Relaxed surfaces of Zr4CN (I41md)

Miller indices refer to the conventional cell with roughly a = 7.8 Å, c = 6.7 Å. A slab's termination, or an adsorbate's site, needn't be the most stable one. Unless it was free, the lattice is the bulk crystal's, which may come from another functional.

A (310) slab (12 C, 12 N and 48 Zr atoms), relaxed in RPBE with the first 28 atoms held:
72
Lattice="6.7421 0 0 0 24.5614 0 0 0 22.3684" pbc="T T F"
N 0.006 1.228 9.956
C 3.328 1.228 9.956
N 3.377 13.509 9.956
C 6.699 13.509 9.956
Zr 0 11.312 10.688
Zr 3.33 11.323 10.685
Zr 3.371 23.593 10.688
Zr 6.701 23.604 10.685
Zr 1.686 5.645 10.925
Zr 5.016 5.641 10.914
Zr 1.645 17.921 10.914
Zr 5.057 17.925 10.925
N 1.692 9.825 11.184
C 5.013 9.825 11.184
C 1.642 22.105 11.184
N 5.063 22.105 11.184
Zr 5.057 1.724 11.443
Zr 1.686 14.005 11.443
Zr 1.645 1.728 11.455
Zr 5.016 14.008 11.455
Zr 0 8.337 11.68
Zr 3.33 8.326 11.684
Zr 3.371 20.618 11.68
Zr 6.701 20.607 11.684
N 3.377 6.14 12.412
C 6.699 6.14 12.412
N 0.006 18.421 12.412
C 3.328 18.421 12.412
Zr 3.352 6.174 7.998
N 3.373 20.798 8.018
Zr 6.713 6.347 8.322
Zr 6.735 18.713 8.42
Zr 3.323 18.761 8.377
Zr 5.047 0.639 8.618
Zr 1.653 0.654 8.612
C 1.635 4.89 8.609
N 5.064 4.898 8.629
Zr 1.673 12.956 8.614
Zr 5.026 12.972 8.605
N 1.644 17.289 8.649
C 5.048 17.286 8.629
Zr 1.71 21.655 8.938
Zr 4.989 21.645 8.958
Zr 1.744 9.046 9.12
Zr 4.993 9.069 9.102
Zr 3.378 3.402 9.233
Zr 6.687 3.406 9.197
Zr 0 15.727 9.158
Zr 3.329 15.746 9.195
C 3.357 7.464 9.65
C 3.357 12.185 12.718
Zr 3.378 16.247 13.136
Zr 0 3.922 13.211
Zr 3.329 3.903 13.173
Zr 1.744 10.603 13.248
Zr 6.687 16.243 13.172
Zr 4.993 10.58 13.266
Zr 1.71 22.556 13.431
Zr 4.989 22.566 13.411
N 1.644 2.36 13.72
C 5.048 2.363 13.739
N 5.064 14.751 13.739
Zr 5.047 19.01 13.75
Zr 1.673 6.693 13.754
Zr 5.026 6.677 13.763
C 1.635 14.759 13.76
Zr 1.653 18.995 13.756
Zr 6.735 0.936 13.948
Zr 3.323 0.888 13.991
Zr 6.713 13.302 14.047
Zr 3.352 13.475 14.37
N 3.373 23.413 14.35

A (310) slab (12 C, 12 N and 48 Zr atoms), relaxed in RPBE with the first 42 atoms held:
72
Lattice="6.7421 0 0 0 24.5614 0 0 0 22.3684" pbc="T T F"
Zr 3.352 6.174 6.748
N 3.373 20.798 6.768
Zr 6.713 6.347 7.072
Zr 3.323 18.761 7.127
Zr 6.735 18.713 7.17
Zr 5.047 0.639 7.368
Zr 1.653 0.654 7.362
C 1.635 4.89 7.359
N 5.064 4.898 7.379
Zr 1.673 12.956 7.364
Zr 5.026 12.972 7.355
N 1.644 17.289 7.399
C 5.048 17.286 7.379
Zr 4.989 21.645 7.708
Zr 1.71 21.655 7.688
Zr 6.687 3.406 7.947
Zr 1.744 9.046 7.87
Zr 4.993 9.069 7.852
Zr 0 15.727 7.908
Zr 3.329 15.746 7.945
Zr 3.378 3.402 7.983
C 3.357 7.464 8.4
N 0.006 1.228 8.706
C 3.328 1.228 8.706
N 3.377 13.509 8.706
C 6.699 13.509 8.706
Zr 0 11.312 9.438
Zr 3.33 11.323 9.435
Zr 3.371 23.593 9.438
Zr 6.701 23.604 9.435
Zr 1.686 5.645 9.675
Zr 5.016 5.641 9.664
Zr 1.645 17.921 9.664
Zr 5.057 17.925 9.675
N 1.692 9.825 9.934
C 5.013 9.825 9.934
C 1.642 22.105 9.934
N 5.063 22.105 9.934
Zr 1.645 1.728 10.205
Zr 5.057 1.724 10.193
Zr 1.686 14.005 10.193
Zr 5.016 14.008 10.205
Zr 6.709 20.571 10.205
Zr 3.367 20.576 10.279
Zr 6.741 8.325 10.4
Zr 3.34 8.347 10.493
C 6.709 6.102 11.196
C 3.334 18.465 11.233
N 6.736 18.464 11.168
N 3.365 6.123 11.288
C 3.358 12.203 11.461
Zr 3.328 3.864 11.945
Zr 3.377 16.261 11.877
Zr 6.687 16.264 11.924
Zr 0 3.892 11.987
Zr 1.742 10.623 11.999
Zr 4.996 10.602 12.016
Zr 5 22.493 12.123
Zr 1.703 22.493 12.153
N 1.647 2.322 12.475
C 5.048 2.327 12.496
Zr 1.65 6.687 12.53
Zr 5.051 6.67 12.536
C 1.634 14.785 12.505
N 5.065 14.777 12.488
Zr 1.625 19.073 12.476
Zr 5.073 19.084 12.471
Zr 3.326 0.84 12.72
Zr 6.736 0.895 12.685
Zr 6.713 13.324 12.802
N 3.378 23.356 13.044
Zr 3.351 13.496 13.114

A (310) slab with H added as an adsorbate (12 C, 1 H, 12 N and 48 Zr atoms), relaxed in RPBE with the first 42 atoms held:
73
Lattice="6.7421 0 0 0 24.5614 0 0 0 22.3684" pbc="T T F"
Zr 3.352 6.174 6.748
N 3.373 20.798 6.768
Zr 6.713 6.347 7.072
Zr 3.323 18.761 7.127
Zr 6.735 18.713 7.17
Zr 5.047 0.639 7.368
Zr 1.653 0.654 7.362
C 1.635 4.89 7.359
N 5.064 4.898 7.379
Zr 1.673 12.956 7.364
Zr 5.026 12.972 7.355
N 1.644 17.289 7.399
C 5.048 17.286 7.379
Zr 4.989 21.645 7.708
Zr 1.71 21.655 7.688
Zr 6.687 3.406 7.947
Zr 1.744 9.046 7.87
Zr 4.993 9.069 7.852
Zr 0 15.727 7.908
Zr 3.329 15.746 7.945
Zr 3.378 3.402 7.983
C 3.357 7.464 8.4
N 0.006 1.228 8.706
C 3.328 1.228 8.706
N 3.377 13.509 8.706
C 6.699 13.509 8.706
Zr 0 11.312 9.438
Zr 3.33 11.323 9.435
Zr 3.371 23.593 9.438
Zr 6.701 23.604 9.435
Zr 1.686 5.645 9.675
Zr 5.016 5.641 9.664
Zr 1.645 17.921 9.664
Zr 5.057 17.925 9.675
N 1.692 9.825 9.934
C 5.013 9.825 9.934
C 1.642 22.105 9.934
N 5.063 22.105 9.934
Zr 1.645 1.728 10.205
Zr 5.057 1.724 10.193
Zr 1.686 14.005 10.193
Zr 5.016 14.008 10.205
Zr 6.709 20.572 10.205
Zr 3.367 20.575 10.279
Zr 0.006 8.334 10.408
Zr 3.332 8.357 10.497
C 6.709 6.106 11.194
C 3.335 18.46 11.233
N 6.738 18.464 11.172
N 3.365 6.128 11.289
C 3.404 12.243 11.415
Zr 3.327 3.864 11.944
Zr 3.382 16.254 11.894
Zr 6.683 16.252 11.928
Zr 0.001 3.894 11.985
Zr 4.977 10.608 12.011
Zr 1.755 10.758 12.003
Zr 5 22.492 12.124
Zr 1.705 22.49 12.154
N 1.647 2.322 12.475
C 5.049 2.325 12.497
Zr 1.649 6.679 12.532
Zr 5.05 6.666 12.538
C 1.641 14.806 12.494
N 5.065 14.791 12.501
Zr 1.627 19.074 12.476
Zr 5.073 19.086 12.47
Zr 3.327 0.838 12.719
Zr 6.737 0.897 12.687
Zr 6.731 13.318 12.818
N 3.378 23.356 13.047
Zr 3.32 13.477 13.11
H 1.625 12.173 13.657

A (310) slab with H added as an adsorbate (12 C, 1 H, 12 N and 48 Zr atoms), relaxed in RPBE with the first 42 atoms held:
73
Lattice="6.7421 0 0 0 24.5614 0 0 0 22.3684" pbc="T T F"
Zr 3.352 6.174 6.748
N 3.373 20.798 6.768
Zr 6.713 6.347 7.072
Zr 3.323 18.761 7.127
Zr 6.735 18.713 7.17
Zr 5.047 0.639 7.368
Zr 1.653 0.654 7.362
C 1.635 4.89 7.359
N 5.064 4.898 7.379
Zr 1.673 12.956 7.364
Zr 5.026 12.972 7.355
N 1.644 17.289 7.399
C 5.048 17.286 7.379
Zr 4.989 21.645 7.708
Zr 1.71 21.655 7.688
Zr 6.687 3.406 7.947
Zr 1.744 9.046 7.87
Zr 4.993 9.069 7.852
Zr 0 15.727 7.908
Zr 3.329 15.746 7.945
Zr 3.378 3.402 7.983
C 3.357 7.464 8.4
N 0.006 1.228 8.706
C 3.328 1.228 8.706
N 3.377 13.509 8.706
C 6.699 13.509 8.706
Zr 0 11.312 9.438
Zr 3.33 11.323 9.435
Zr 3.371 23.593 9.438
Zr 6.701 23.604 9.435
Zr 1.686 5.645 9.675
Zr 5.016 5.641 9.664
Zr 1.645 17.921 9.664
Zr 5.057 17.925 9.675
N 1.692 9.825 9.934
C 5.013 9.825 9.934
C 1.642 22.105 9.934
N 5.063 22.105 9.934
Zr 1.645 1.728 10.205
Zr 5.057 1.724 10.193
Zr 1.686 14.005 10.193
Zr 5.016 14.008 10.205
Zr 6.709 20.572 10.204
Zr 3.367 20.576 10.28
Zr 6.74 8.316 10.378
Zr 3.34 8.346 10.494
C 6.709 6.1 11.192
C 3.335 18.464 11.232
N 6.736 18.46 11.171
N 3.365 6.126 11.29
C 3.354 12.174 11.486
Zr 3.329 3.864 11.944
Zr 3.373 16.263 11.883
Zr 6.692 16.253 11.94
Zr -0.001 3.895 11.987
Zr 1.694 10.638 11.988
Zr 5.032 10.63 12.015
Zr 5 22.494 12.124
Zr 1.703 22.494 12.154
N 1.647 2.323 12.476
C 5.048 2.326 12.496
Zr 1.647 6.688 12.528
Zr 5.056 6.672 12.535
C 1.644 14.779 12.509
N 5.062 14.773 12.478
Zr 1.625 19.074 12.475
Zr 5.074 19.084 12.47
Zr 3.326 0.838 12.718
Zr 6.737 0.897 12.686
Zr 6.707 13.246 12.697
N 3.378 23.355 13.047
Zr 3.37 13.502 13.114
H 0.042 11.208 13.282

A (310) slab with OH added as an adsorbate (12 C, 1 H, 12 N, 1 O and 48 Zr atoms), relaxed in RPBE with the first 42 atoms held:
74
Lattice="6.7421 0 0 0 24.5614 0 0 0 22.3684" pbc="T T F"
Zr 3.352 6.174 6.748
N 3.373 20.798 6.768
Zr 6.713 6.347 7.072
Zr 3.323 18.761 7.127
Zr 6.735 18.713 7.17
Zr 5.047 0.639 7.368
Zr 1.653 0.654 7.362
C 1.635 4.89 7.359
N 5.064 4.898 7.379
Zr 1.673 12.956 7.364
Zr 5.026 12.972 7.355
N 1.644 17.289 7.399
C 5.048 17.286 7.379
Zr 4.989 21.645 7.708
Zr 1.71 21.655 7.688
Zr 6.687 3.406 7.947
Zr 1.744 9.046 7.87
Zr 4.993 9.069 7.852
Zr 0 15.727 7.908
Zr 3.329 15.746 7.945
Zr 3.378 3.402 7.983
C 3.357 7.464 8.4
N 0.006 1.228 8.706
C 3.328 1.228 8.706
N 3.377 13.509 8.706
C 6.699 13.509 8.706
Zr 0 11.312 9.438
Zr 3.33 11.323 9.435
Zr 3.371 23.593 9.438
Zr 6.701 23.604 9.435
Zr 1.686 5.645 9.675
Zr 5.016 5.641 9.664
Zr 1.645 17.921 9.664
Zr 5.057 17.925 9.675
N 1.692 9.825 9.934
C 5.013 9.825 9.934
C 1.642 22.105 9.934
N 5.063 22.105 9.934
Zr 1.645 1.728 10.205
Zr 5.057 1.724 10.193
Zr 1.686 14.005 10.193
Zr 5.016 14.008 10.205
Zr 6.71 20.572 10.205
Zr 3.367 20.575 10.28
Zr 0.007 8.337 10.416
Zr 3.335 8.355 10.497
C 6.709 6.108 11.197
C 3.336 18.459 11.231
N 6.736 18.466 11.169
N 3.365 6.126 11.285
C 3.378 12.236 11.419
Zr 3.328 3.865 11.943
Zr 3.388 16.254 11.892
Zr 6.687 16.26 11.919
Zr 0.002 3.894 11.983
Zr 4.978 10.596 11.999
Zr 1.771 10.731 12.008
Zr 5.001 22.492 12.123
Zr 1.705 22.496 12.153
N 1.647 2.322 12.476
C 5.05 2.327 12.498
Zr 1.653 6.677 12.533
Zr 5.048 6.665 12.54
C 1.643 14.8 12.474
N 5.066 14.788 12.513
Zr 1.627 19.07 12.475
Zr 5.073 19.086 12.47
Zr 3.327 0.842 12.722
Zr 6.737 0.897 12.688
Zr 6.725 13.344 12.863
N 3.38 23.36 13.043
Zr 3.313 13.467 13.116
O 1.607 12.085 13.941
H 1.465 11.634 14.785

A (310) slab with OH added as an adsorbate (12 C, 1 H, 12 N, 1 O and 48 Zr atoms), relaxed in RPBE with the first 42 atoms held:
74
Lattice="6.7421 0 0 0 24.5614 0 0 0 22.3684" pbc="T T F"
Zr 3.352 6.174 6.748
N 3.373 20.798 6.768
Zr 6.713 6.347 7.072
Zr 3.323 18.761 7.127
Zr 6.735 18.713 7.17
Zr 5.047 0.639 7.368
Zr 1.653 0.654 7.362
C 1.635 4.89 7.359
N 5.064 4.898 7.379
Zr 1.673 12.956 7.364
Zr 5.026 12.972 7.355
N 1.644 17.289 7.399
C 5.048 17.286 7.379
Zr 4.989 21.645 7.708
Zr 1.71 21.655 7.688
Zr 6.687 3.406 7.947
Zr 1.744 9.046 7.87
Zr 4.993 9.069 7.852
Zr 0 15.727 7.908
Zr 3.329 15.746 7.945
Zr 3.378 3.402 7.983
C 3.357 7.464 8.4
N 0.006 1.228 8.706
C 3.328 1.228 8.706
N 3.377 13.509 8.706
C 6.699 13.509 8.706
Zr 0 11.312 9.438
Zr 3.33 11.323 9.435
Zr 3.371 23.593 9.438
Zr 6.701 23.604 9.435
Zr 1.686 5.645 9.675
Zr 5.016 5.641 9.664
Zr 1.645 17.921 9.664
Zr 5.057 17.925 9.675
N 1.692 9.825 9.934
C 5.013 9.825 9.934
C 1.642 22.105 9.934
N 5.063 22.105 9.934
Zr 1.645 1.728 10.205
Zr 5.057 1.724 10.193
Zr 1.686 14.005 10.193
Zr 5.016 14.008 10.205
Zr 6.709 20.572 10.204
Zr 3.367 20.576 10.279
Zr 6.741 8.327 10.375
Zr 3.34 8.337 10.513
C 6.71 6.1 11.201
C 3.335 18.466 11.231
N 6.736 18.465 11.169
N 3.363 6.125 11.253
C 3.362 12.223 11.44
Zr 6.741 3.84 11.883
Zr 3.33 3.897 11.932
Zr 3.376 16.264 11.878
Zr 6.687 16.264 11.923
Zr 4.984 10.641 12.003
Zr 1.75 10.667 11.984
Zr 5 22.495 12.124
Zr 1.704 22.495 12.155
N 1.648 2.314 12.473
C 5.041 2.32 12.497
C 1.633 14.788 12.504
N 5.066 14.785 12.49
Zr 1.625 19.075 12.476
Zr 5.073 19.086 12.471
Zr 1.59 6.635 12.612
Zr 5.1 6.62 12.614
Zr 3.323 0.846 12.718
Zr 6.734 0.896 12.682
Zr 6.712 13.325 12.813
N 3.379 23.359 13.047
Zr 3.353 13.502 13.111
O 6.72 6.855 14.11
H 6.722 7.391 14.918

A (310) slab with O added as an adsorbate (12 C, 12 N, 1 O and 48 Zr atoms), relaxed in r2SCAN with the first 38 atoms held:
73
Lattice="6.7124 0 0 0 24.4015 0 0 0 22.3204" pbc="T T F"
Zr 6.696 18.338 6.738
N 0.001 8.457 6.781
Zr 6.663 6.435 7.125
Zr 3.325 18.515 7.069
Zr 3.349 6.395 7.162
Zr 1.645 0.684 7.353
Zr 5.024 0.67 7.364
C 1.67 4.984 7.372
N 4.991 4.988 7.401
Zr 1.67 12.841 7.364
Zr 5.002 12.855 7.356
N 1.687 17.085 7.389
C 4.982 17.075 7.355
Zr 1.613 9.308 7.693
Zr 5.058 9.321 7.673
Zr 1.617 21.239 7.83
Zr 5.092 21.216 7.846
Zr 3.357 3.428 7.899
Zr 6.669 3.441 7.93
Zr 3.299 15.586 7.93
Zr 0.009 15.583 7.971
C 6.698 19.627 8.371
N 0.011 1.22 8.69
C 3.308 1.22 8.69
N 3.367 13.421 8.69
C 6.665 13.421 8.69
Zr 0.005 11.237 9.418
Zr 3.311 11.251 9.414
Zr 3.361 23.438 9.418
Zr 6.667 23.451 9.414
Zr 4.989 5.604 9.64
Zr 1.633 17.804 9.64
Zr 1.683 5.608 9.654
Zr 5.039 17.809 9.654
N 1.689 9.761 9.91
C 4.987 9.761 9.91
C 1.63 21.961 9.91
N 5.045 21.961 9.91
Zr 1.682 14.019 10.132
Zr 4.984 14.032 10.136
Zr 5.062 1.691 10.232
Zr 3.322 8.225 10.172
Zr 6.709 8.227 10.249
Zr 1.589 1.653 10.28
Zr 3.374 20.495 10.39
Zr 6.679 20.506 10.458
N 3.349 6.137 11.149
C 6.674 6.126 11.214
C 3.322 18.286 11.177
N 6.71 18.307 11.253
C 0.024 24.371 11.382
Zr 0.019 3.926 11.894
Zr 3.282 3.937 11.912
Zr 6.668 16.073 11.925
Zr 3.357 16.093 11.958
Zr 1.59 22.689 11.967
Zr 1.633 10.122 12.08
Zr 5.048 10.12 12.116
Zr 5.128 22.835 12.064
Zr 1.694 6.749 12.43
Zr 4.972 6.737 12.438
C 1.669 14.515 12.445
N 4.993 14.517 12.41
N 1.668 2.479 12.502
C 4.982 2.514 12.463
Zr 1.662 18.844 12.497
Zr 5.006 18.864 12.487
Zr 3.352 13.098 12.592
Zr 6.663 13.057 12.618
Zr 3.378 1.019 12.894
N 0.009 11.024 12.923
Zr 6.574 1.101 13.122
O 4.921 24.207 13.638

A (310) slab with O added as an adsorbate (12 C, 12 N, 1 O and 48 Zr atoms), relaxed in r2SCAN with the first 38 atoms held:
73
Lattice="6.7124 0 0 0 24.4015 0 0 0 22.3204" pbc="T T F"
Zr 6.696 18.338 6.738
N 0.001 8.457 6.781
Zr 6.663 6.435 7.125
Zr 3.325 18.515 7.069
Zr 3.349 6.395 7.162
Zr 1.645 0.684 7.353
Zr 5.024 0.67 7.364
C 1.67 4.984 7.372
N 4.991 4.988 7.401
Zr 1.67 12.841 7.364
Zr 5.002 12.855 7.356
N 1.687 17.085 7.389
C 4.982 17.075 7.355
Zr 1.613 9.308 7.693
Zr 5.058 9.321 7.673
Zr 1.617 21.239 7.83
Zr 5.092 21.216 7.846
Zr 3.357 3.428 7.899
Zr 6.669 3.441 7.93
Zr 3.299 15.586 7.93
Zr 0.009 15.583 7.971
C 6.698 19.627 8.371
N 0.011 1.22 8.69
C 3.308 1.22 8.69
N 3.367 13.421 8.69
C 6.665 13.421 8.69
Zr 0.005 11.237 9.418
Zr 3.311 11.251 9.414
Zr 3.361 23.438 9.418
Zr 6.667 23.451 9.414
Zr 4.989 5.604 9.64
Zr 1.633 17.804 9.64
Zr 1.683 5.608 9.654
Zr 5.039 17.809 9.654
N 1.689 9.761 9.91
C 4.987 9.761 9.91
C 1.63 21.961 9.91
N 5.045 21.961 9.91
Zr 1.685 14.016 10.143
Zr 4.988 14.035 10.142
Zr 3.323 8.215 10.154
Zr 6.708 8.223 10.217
Zr 1.585 1.642 10.28
Zr 5.069 1.664 10.262
Zr 3.36 20.486 10.371
Zr 6.679 20.502 10.459
N 3.351 6.135 11.15
C 6.674 6.141 11.204
C 3.323 18.286 11.168
N 6.708 18.312 11.252
C 6.695 24.359 11.421
Zr 0.006 3.942 11.86
Zr 3.294 3.947 11.9
Zr 6.675 16.1 11.929
Zr 3.358 16.111 11.961
Zr 1.609 22.734 11.992
Zr 5.102 22.756 11.975
Zr 1.676 10.156 12.125
Zr 5.016 10.13 12.166
Zr 1.69 6.774 12.418
Zr 4.974 6.762 12.425
N 5.013 14.538 12.429
N 1.684 2.474 12.486
C 4.977 2.484 12.522
C 1.668 14.527 12.457
Zr 1.671 18.861 12.492
Zr 5.004 18.881 12.485
Zr 3.37 13.104 12.629
Zr 6.668 13.093 12.62
Zr 3.325 1.06 12.865
N 0.005 11.033 12.887
O 3.327 11.045 13.028
Zr 6.692 1.196 13.114

A (310) slab (12 C, 12 N and 48 Zr atoms), relaxed in HSE06+D4 with the first 38 atoms held:
72
Lattice="6.7124 0 0 0 24.4015 0 0 0 22.3204" pbc="T T F"
Zr 6.696 18.338 6.738
N 0.001 8.457 6.781
Zr 6.663 6.435 7.125
Zr 3.325 18.515 7.069
Zr 3.349 6.395 7.162
Zr 1.645 0.684 7.353
Zr 5.024 0.67 7.364
C 1.67 4.984 7.372
N 4.991 4.988 7.401
Zr 1.67 12.841 7.364
Zr 5.002 12.855 7.356
N 1.687 17.085 7.389
C 4.982 17.075 7.355
Zr 1.613 9.308 7.693
Zr 5.058 9.321 7.673
Zr 1.617 21.239 7.83
Zr 5.092 21.216 7.846
Zr 3.357 3.428 7.899
Zr 6.669 3.441 7.93
Zr 3.299 15.586 7.93
Zr 0.009 15.583 7.971
C 6.698 19.627 8.371
N 0.011 1.22 8.69
C 3.308 1.22 8.69
N 3.367 13.421 8.69
C 6.665 13.421 8.69
Zr 0.005 11.237 9.418
Zr 3.311 11.251 9.414
Zr 3.361 23.438 9.418
Zr 6.667 23.451 9.414
Zr 4.989 5.604 9.64
Zr 1.633 17.804 9.64
Zr 1.683 5.608 9.654
Zr 5.039 17.809 9.654
N 1.689 9.761 9.91
C 4.987 9.761 9.91
C 1.63 21.961 9.91
N 5.045 21.961 9.91
Zr 1.688 14.021 10.104
Zr 4.979 14.032 10.108
Zr 5.074 1.651 10.239
Zr -0.001 8.233 10.235
Zr 3.321 8.23 10.161
Zr 1.581 1.639 10.252
Zr 3.359 20.494 10.357
Zr 6.681 20.513 10.442
N 3.35 6.149 11.131
C 6.674 6.141 11.197
C 3.323 18.291 11.154
N 6.705 18.314 11.238
C 6.699 24.367 11.401
Zr 0.006 3.935 11.799
Zr 3.296 3.951 11.841
Zr 3.357 16.093 11.905
Zr 6.669 16.071 11.869
Zr 5.104 22.768 11.948
Zr 1.605 22.741 11.963
Zr 1.625 10.136 12.051
Zr 5.051 10.134 12.082
N 1.685 2.487 12.445
Zr 4.974 6.739 12.398
Zr 1.693 6.751 12.391
C 1.668 14.535 12.393
N 5 14.53 12.364
Zr 1.667 18.862 12.448
Zr 5.001 18.882 12.441
C 4.975 2.495 12.483
Zr 3.35 13.129 12.55
Zr 6.669 13.08 12.567
N 0.004 11.055 12.846
Zr 3.327 1.116 12.851
Zr 6.685 1.221 13.065

A (310) slab with O added as an adsorbate (12 C, 12 N, 1 O and 48 Zr atoms), relaxed in HSE06+D4 with the first 38 atoms held:
73
Lattice="6.7124 0 0 0 24.4015 0 0 0 22.3204" pbc="T T F"
Zr 6.696 18.338 6.738
N 0.001 8.457 6.781
Zr 6.663 6.435 7.125
Zr 3.325 18.515 7.069
Zr 3.349 6.395 7.162
Zr 1.645 0.684 7.353
Zr 5.024 0.67 7.364
C 1.67 4.984 7.372
N 4.991 4.988 7.401
Zr 1.67 12.841 7.364
Zr 5.002 12.855 7.356
N 1.687 17.085 7.389
C 4.982 17.075 7.355
Zr 1.613 9.308 7.693
Zr 5.058 9.321 7.673
Zr 1.617 21.239 7.83
Zr 5.092 21.216 7.846
Zr 3.357 3.428 7.899
Zr 6.669 3.441 7.93
Zr 3.299 15.586 7.93
Zr 0.009 15.583 7.971
C 6.698 19.627 8.371
N 0.011 1.22 8.69
C 3.308 1.22 8.69
N 3.367 13.421 8.69
C 6.665 13.421 8.69
Zr 0.005 11.237 9.418
Zr 3.311 11.251 9.414
Zr 3.361 23.438 9.418
Zr 6.667 23.451 9.414
Zr 4.989 5.604 9.64
Zr 1.633 17.804 9.64
Zr 1.683 5.608 9.654
Zr 5.039 17.809 9.654
N 1.689 9.761 9.91
C 4.987 9.761 9.91
C 1.63 21.961 9.91
N 5.045 21.961 9.91
Zr 1.688 14.019 10.106
Zr 4.977 14.029 10.111
Zr 1.586 1.653 10.248
Zr 5.063 1.689 10.195
Zr 3.322 8.231 10.163
Zr 6.71 8.232 10.238
Zr 3.375 20.502 10.374
Zr 6.682 20.516 10.441
N 3.348 6.146 11.13
C 6.677 6.132 11.194
C 3.321 18.291 11.152
N 6.709 18.315 11.234
C 0.027 24.376 11.362
Zr 0.02 3.925 11.827
Zr 3.283 3.94 11.86
Zr 3.358 16.093 11.901
Zr 6.666 16.07 11.87
Zr 1.585 22.689 11.942
Zr 5.13 22.856 12.04
Zr 1.624 10.133 12.05
Zr 5.055 10.133 12.083
C 4.983 2.521 12.407
Zr 1.692 6.748 12.388
Zr 4.974 6.732 12.396
C 1.668 14.529 12.396
N 4.998 14.523 12.366
Zr 5 18.862 12.445
N 1.672 2.49 12.452
Zr 1.66 18.844 12.452
Zr 3.349 13.127 12.553
Zr 6.667 13.079 12.571
Zr 3.391 1.058 12.855
N 0.006 11.054 12.852
Zr 6.565 1.129 13.069
O 4.917 24.242 13.587

A (310) slab with O added as an adsorbate (12 C, 12 N, 1 O and 48 Zr atoms), relaxed in HSE06+D4 with the first 38 atoms held:
73
Lattice="6.7124 0 0 0 24.4015 0 0 0 22.3204" pbc="T T F"
Zr 6.696 18.338 6.738
N 0.001 8.457 6.781
Zr 6.663 6.435 7.125
Zr 3.325 18.515 7.069
Zr 3.349 6.395 7.162
Zr 1.645 0.684 7.353
Zr 5.024 0.67 7.364
C 1.67 4.984 7.372
N 4.991 4.988 7.401
Zr 1.67 12.841 7.364
Zr 5.002 12.855 7.356
N 1.687 17.085 7.389
C 4.982 17.075 7.355
Zr 1.613 9.308 7.693
Zr 5.058 9.321 7.673
Zr 1.617 21.239 7.83
Zr 5.092 21.216 7.846
Zr 3.357 3.428 7.899
Zr 6.669 3.441 7.93
Zr 3.299 15.586 7.93
Zr 0.009 15.583 7.971
C 6.698 19.627 8.371
N 0.011 1.22 8.69
C 3.308 1.22 8.69
N 3.367 13.421 8.69
C 6.665 13.421 8.69
Zr 0.005 11.237 9.418
Zr 3.311 11.251 9.414
Zr 3.361 23.438 9.418
Zr 6.667 23.451 9.414
Zr 4.989 5.604 9.64
Zr 1.633 17.804 9.64
Zr 1.683 5.608 9.654
Zr 5.039 17.809 9.654
N 1.689 9.761 9.91
C 4.987 9.761 9.91
C 1.63 21.961 9.91
N 5.045 21.961 9.91
Zr 3.322 8.22 10.139
Zr 1.69 14.018 10.113
Zr 4.983 14.036 10.113
Zr 5.074 1.653 10.237
Zr 6.71 8.228 10.204
Zr 1.581 1.639 10.252
Zr 3.359 20.493 10.353
Zr 6.681 20.513 10.442
N 3.349 6.147 11.13
C 3.324 18.292 11.146
C 6.675 6.151 11.189
N 6.705 18.321 11.236
C 6.693 24.371 11.398
Zr 0.004 3.944 11.801
Zr 3.294 3.954 11.841
Zr 3.358 16.109 11.906
Zr 6.673 16.096 11.876
Zr 1.604 22.743 11.966
Zr 5.109 22.767 11.952
Zr 1.679 10.172 12.089
Zr 5.015 10.153 12.126
N 1.684 2.493 12.445
Zr 1.69 6.781 12.376
Zr 4.973 6.767 12.384
C 1.666 14.538 12.408
N 5.012 14.542 12.378
Zr 1.671 18.866 12.448
Zr 5 18.887 12.442
C 4.975 2.504 12.479
Zr 3.364 13.122 12.58
Zr 6.67 13.116 12.569
Zr 3.328 1.12 12.847
N 0.006 11.066 12.803
O 3.328 11.072 12.973
Zr 6.686 1.226 13.062

A (112) slab (8 C, 8 N and 32 Zr atoms), relaxed in r2SCAN with the first 24 atoms held:
48
Lattice="6.4066 0 0 0 10.914 0 0 0 25.3188" pbc="T T F"
Zr 5.785 3.83 10.396
Zr 2.546 4.345 10.359
Zr 5.75 9.297 10.359
Zr 2.581 9.813 10.396
C 4.371 5.457 11.203
C 1.168 8.185 11.203
N 4.402 0 11.254
N 1.199 2.728 11.254
Zr 6.199 1.112 12.053
Zr 2.995 1.617 12.053
Zr 6.216 6.558 12.101
Zr 3.013 7.084 12.101
Zr 1.102 3.84 13.218
Zr 4.305 9.802 13.218
Zr 4.34 4.356 13.255
Zr 1.137 9.287 13.255
C 6.129 0 14.062
C 2.926 2.728 14.062
N 6.16 5.457 14.113
N 2.957 8.185 14.113
Zr 1.551 6.569 14.912
Zr 4.754 7.074 14.912
Zr 1.568 1.101 14.96
Zr 4.771 1.627 14.96
Zr 3.944 3.8 7.736
Zr 0.741 9.843 7.736
Zr 0.73 4.415 7.756
Zr 3.934 9.227 7.756
C 2.63 0.008 8.293
C 5.833 2.72 8.293
N 2.654 5.464 8.368
N 5.857 8.179 8.368
Zr 4.537 6.49 9.139
Zr 1.334 7.152 9.139
Zr 4.529 1.025 9.192
Zr 1.326 1.703 9.192
Zr 5.971 4.421 16.132
Zr 2.768 9.221 16.132
Zr 2.819 3.749 16.165
Zr 6.022 9.894 16.165
N 1.508 0.016 17.004
N 4.712 2.712 17.004
C 1.458 5.431 16.964
C 4.662 8.211 16.964
Zr 3.418 1.055 17.552
Zr 0.215 1.674 17.552
Zr 3.35 6.508 17.579
Zr 0.146 7.134 17.579
